Relaxed point defects in ErScO3 (Pnma)

Each is one defect in a periodic cell, named by the atoms that it adds and removes. Nearby atoms may have rearranged, and its site needn't be the most stable one. Unless it was free, the lattice is the bulk crystal's, which may come from another functional.

F in place of one O atom (Er16FO47Sc16, charge +1), relaxed in r2SCAN:
80
Lattice="0 0 10.7329 -5.672 -7.8909 5.3664 5.672 -7.8909 5.3664" pbc="T T T"
Sc -0.001 -0.002 0.004
Er -0.361 -1.961 2.811
O 1.089 -3.384 3.69
O -1.745 -3.369 4.352
O -0.351 -5.921 4.628
Sc -0.005 -3.944 5.362
Er -2.475 -5.919 5.486
Er 3.192 -5.919 5.475
O 0.351 -1.973 6.093
O -3.949 -7.286 6.435
O 1.736 -7.331 6.374
O 1.731 -4.511 6.379
O -1.122 -7.319 7.027
O 4.565 -7.315 7.023
O -1.128 -4.529 7.024
O -2.483 -9.88 7.287
O 3.187 -9.86 7.325
Er 0.351 -5.921 7.911
Sc -2.833 -8.014 7.995
Sc 2.83 -7.88 8.039
Sc 2.828 -3.957 8.04
Sc 2.834 -11.826 8.064
Er -0.342 -9.89 8.164
Er -0.344 -1.941 8.166
F -3.169 -5.922 8.839
O 2.477 -5.92 8.779
O 1.107 -11.272 9.083
O 1.096 -8.465 9.063
O -4.563 -8.431 9.059
O 1.095 -3.369 9.061
O -1.74 -11.277 9.71
O -1.742 -8.465 9.693
O 3.938 -8.431 9.704
O -1.742 -3.367 9.686
O -0.341 -13.808 10.005
O -0.384 -5.917 9.975
Er -3.191 -9.864 10.628
Er 2.467 -9.823 10.568
Sc -0.002 -11.834 10.733
Sc -5.663 -7.885 10.734
Sc -0.001 -7.895 10.721
Sc -0.004 -3.94 10.717
Er 3.207 -5.914 10.839
Er -2.413 -5.924 10.992
O 0.35 -9.864 11.471
O 0.349 -1.972 11.471
O 1.745 -7.327 11.732
O 1.742 -4.504 11.733
O 1.719 -12.444 11.801
O -3.914 -7.342 11.75
O -1.109 -12.408 12.388
O -1.108 -7.304 12.383
O 4.591 -7.336 12.405
O -1.113 -4.529 12.379
O -2.484 -9.867 12.693
O 3.187 -9.848 12.651
Er 0.317 -13.803 13.259
Er 0.366 -5.913 13.297
Sc 2.841 -11.715 13.358
Sc -2.835 -7.904 13.431
Sc 2.833 -7.877 13.413
Sc 2.834 -3.959 13.413
Er -0.36 -9.886 13.544
O -3.173 -5.92 14.137
O 2.487 -5.919 14.137
O 1.107 -11.311 14.422
O 1.09 -8.464 14.423
O -4.565 -8.452 14.45
O -1.735 -11.306 15.073
O -1.747 -8.474 15.088
O 3.93 -8.446 15.079
O -0.317 -13.812 15.352
Er -3.205 -9.912 15.939
Er 2.483 -9.857 15.992
Sc 0.01 -11.847 16.102
Sc -0.005 -7.897 16.093
O 0.353 -9.871 16.825
O 1.75 -12.401 17.123
O -1.086 -12.399 17.77
Er 0.363 -13.811 18.67

F in place of one O atom (Er16FO47Sc16, charge -1), loosely relaxed in r2SCAN:
80
Lattice="0 0 10.7329 -5.672 -7.8909 5.3664 5.672 -7.8909 5.3664" pbc="T T T"
Er -0.367 -2.005 2.818
O 1.098 -3.402 3.699
O -1.718 -3.377 4.352
O -0.34 -5.931 4.646
Sc -0.005 -0.005 5.346
Sc 0.017 -3.964 5.384
Er 3.211 -5.908 5.505
Er -2.474 -5.937 5.573
O 0.353 -1.976 6.078
O -3.861 -7.563 6.164
O 1.764 -7.332 6.377
O 1.755 -4.516 6.396
O 4.578 -7.276 7.009
O -1.013 -7.414 7.076
O -1.017 -4.498 7.082
O -2.502 -9.855 7.338
O 3.193 -9.855 7.306
Sc -2.859 -7.788 8.011
Er 0.392 -5.96 7.962
Sc -2.835 -4.078 8.004
Sc 2.786 -11.801 8.113
Er -0.395 -9.765 8.15
Sc 2.857 -7.897 8.054
Er -0.393 -2.029 8.148
O 2.501 -5.913 8.793
O 1.058 -11.189 9.009
O -4.602 -8.418 9.021
O 1.072 -8.368 9.049
O 1.092 -3.392 9.078
F -3.328 -5.951 9.293
O -1.759 -11.245 9.691
O 3.924 -8.488 9.715
O -1.752 -8.42 9.718
O -1.764 -3.448 9.731
O -0.37 -13.809 9.958
O -0.386 -5.916 10.022
Er -3.19 -9.828 10.585
Sc -0.004 -11.821 10.687
Er 2.458 -9.925 10.677
Sc -0.009 -7.894 10.739
Sc -0.003 -3.938 10.729
Er 3.187 -5.937 10.877
Er -2.374 -5.904 11.166
O 1.8 -12.195 11.539
O 0.311 -9.838 11.458
O 0.309 -1.997 11.471
O -3.942 -7.345 11.777
O 1.724 -7.336 11.773
O 1.716 -4.535 11.771
O -1.1 -12.379 12.378
O -1.091 -7.313 12.444
O 4.551 -7.348 12.371
O -1.089 -4.482 12.451
O -2.488 -9.86 12.666
O 3.172 -9.904 12.703
Er 0.359 -13.754 13.285
Er 0.386 -5.898 13.321
Sc -2.84 -11.825 13.436
Sc 2.832 -7.92 13.427
Er -0.373 -9.905 13.538
Sc -2.867 -7.928 13.459
O -3.205 -5.914 14.115
O 2.491 -5.939 14.162
O 1.034 -11.43 14.346
O -4.638 -8.47 14.359
O 1.111 -8.532 14.441
O -1.747 -11.246 15.088
O -1.724 -8.467 15.076
O 3.922 -8.514 15.065
O -0.376 -13.824 15.346
Er 2.49 -9.921 15.972
Er -3.222 -9.798 16.041
Sc -0.015 -11.856 16.096
Sc 0.022 -7.905 16.094
Sc 5.661 -7.901 16.075
O 0.355 -9.891 16.805
O 1.729 -12.373 17.15
O -1.132 -12.458 17.729
Er 0.35 -13.845 18.637
Sc -2.825 -11.832 18.777

F in place of one O atom (Er16FO47Sc16, charge -3), relaxed in r2SCAN:
80
Lattice="0 0 10.7329 -5.672 -7.8909 5.3664 5.672 -7.8909 5.3664" pbc="T T T"
Er -0.381 -1.994 2.836
O 1.122 -3.379 3.683
O -1.719 -3.405 4.343
O -0.33 -5.928 4.643
Sc 0.054 -3.965 5.359
Er -2.48 -5.935 5.513
Er 3.199 -5.905 5.539
O 0.357 -1.939 6.029
O -3.874 -7.492 6.198
O 1.788 -7.365 6.334
O 1.796 -4.451 6.335
O 4.544 -7.289 6.986
O -0.956 -7.554 7.059
O -0.934 -4.325 7.081
O -2.475 -9.862 7.341
O 3.182 -9.867 7.288
Sc 2.807 -7.896 8.049
Sc -2.789 -11.811 8.063
Er -0.389 -9.745 8.083
Sc -2.809 -7.6 8.084
Er 0.17 -5.96 8.087
Sc -2.781 -4.261 8.08
Sc 2.783 -3.931 8.062
Er -0.378 -2.059 8.073
O 2.446 -5.909 8.764
O 1.058 -11.219 8.977
O -4.606 -8.442 9.026
O 1.056 -8.394 9.065
O 1.084 -3.362 9.103
F -3.804 -5.985 9.384
O -1.708 -11.146 9.673
O 3.905 -8.514 9.703
O -1.782 -8.265 9.832
O -0.403 -13.813 9.943
O -1.797 -3.627 9.868
O -0.096 -5.917 10.245
Er -3.203 -9.772 10.56
Sc 0.01 -11.82 10.662
Er 2.495 -9.982 10.72
Sc -0.007 -0.019 10.692
Sc 0.026 -7.938 10.803
Sc 0.035 -3.898 10.799
Er -2.281 -5.901 10.876
Er 3.115 -5.948 10.859
O 0.345 -9.88 11.483
O 0.351 -1.961 11.509
O 1.803 -12.24 11.561
O 1.762 -7.378 11.82
O -3.951 -7.316 11.753
O 1.76 -4.515 11.819
O -1.135 -12.357 12.344
O 4.56 -7.357 12.374
O -1.06 -7.316 12.468
O -1.041 -4.467 12.493
O 3.197 -9.903 12.73
O -2.5 -9.839 12.652
Er 0.309 -13.746 13.219
Er 0.413 -5.903 13.296
Sc -2.849 -7.874 13.403
Er -0.386 -9.915 13.548
Sc 2.864 -7.945 13.458
O -3.251 -5.91 14.159
O 2.506 -5.943 14.191
O 1.015 -11.429 14.335
O -4.631 -8.454 14.349
O 1.123 -8.557 14.427
O -1.761 -11.208 15.066
O 3.958 -8.618 15.066
O -1.724 -8.428 15.068
O -0.545 -13.819 15.298
Sc -0.007 -15.731 16.041
Er 2.47 -10.006 15.956
Sc -0.027 -11.908 16.058
Er -3.188 -9.739 16.06
Sc 0.059 -7.899 16.075
O 0.354 -9.922 16.764
O 1.742 -12.373 17.096
O -1.124 -12.467 17.725
Er 0.356 -13.849 18.626
Sc 2.806 -11.854 18.785

F in place of one O atom (Er16FO47Sc16, charge -2, atomic moments summing to 0.7 μB), loosely relaxed in r2SCAN:
80
Lattice="0 0 10.7329 -5.672 -7.8909 5.3664 5.672 -7.8909 5.3664" pbc="T T T"
Er -0.373 -1.997 2.825
O 1.114 -3.392 3.68
O -1.715 -3.382 4.346
O -0.334 -5.928 4.649
Sc 0.043 -3.96 5.361
Er -2.478 -5.944 5.522
Er 3.202 -5.896 5.531
O 0.368 -1.945 6.033
O -3.868 -7.522 6.182
O 1.761 -7.32 6.37
O 1.776 -4.477 6.369
O 4.551 -7.28 6.987
O -0.961 -7.528 7.06
O -0.936 -4.351 7.088
O -2.485 -9.856 7.341
O 3.185 -9.859 7.29
Sc 2.829 -7.898 8.049
Er 0.286 -5.964 8.002
Sc -2.799 -11.82 8.055
Sc 2.793 -11.823 8.089
Er -0.389 -9.738 8.101
Sc -2.828 -7.673 8.051
Sc -2.799 -4.199 8.05
Sc 2.805 -3.929 8.069
Er -0.377 -2.059 8.074
O 2.46 -5.906 8.778
O 1.067 -11.183 9.006
O -4.611 -8.428 9.014
O 1.066 -8.378 9.061
O 1.097 -3.357 9.104
F -3.671 -5.974 9.375
O -1.724 -11.183 9.681
O 3.909 -8.497 9.71
O -1.777 -8.305 9.787
O -1.808 -3.614 9.837
O -0.387 -13.81 9.956
O -0.224 -5.916 10.133
Er -3.189 -9.788 10.567
Sc 0.007 -11.816 10.671
Er 2.479 -9.95 10.705
Sc -0.014 -0.023 10.693
Sc 0.014 -7.912 10.774
Sc 0.024 -3.921 10.766
Er 3.146 -5.951 10.866
Er -2.326 -5.889 11.013
O 0.33 -9.859 11.473
O 0.332 -1.98 11.491
O 1.802 -12.233 11.558
O 1.745 -7.36 11.805
O -3.94 -7.32 11.764
O 1.74 -4.531 11.802
O -1.116 -12.356 12.361
O 4.556 -7.363 12.37
O -1.085 -7.293 12.448
O -1.071 -4.484 12.473
O 3.188 -9.915 12.725
O -2.492 -9.847 12.656
Er 0.316 -13.752 13.25
Er 0.402 -5.898 13.315
Sc -2.855 -7.902 13.43
Sc 2.855 -7.94 13.448
Er -0.374 -9.921 13.543
O -3.233 -5.909 14.139
O 2.504 -5.944 14.184
O 1.025 -11.428 14.349
O -4.643 -8.454 14.342
O 1.121 -8.549 14.429
O -1.754 -11.224 15.079
O 3.946 -8.598 15.065
O -1.721 -8.45 15.067
O -0.486 -13.82 15.315
Sc -0.003 -15.748 16.049
Er 2.48 -9.994 15.951
Sc -0.025 -11.891 16.077
Er -3.202 -9.764 16.054
Sc 0.051 -7.907 16.076
O 0.366 -9.915 16.781
O 1.728 -12.391 17.139
O -1.128 -12.473 17.728
Er 0.357 -13.86 18.633
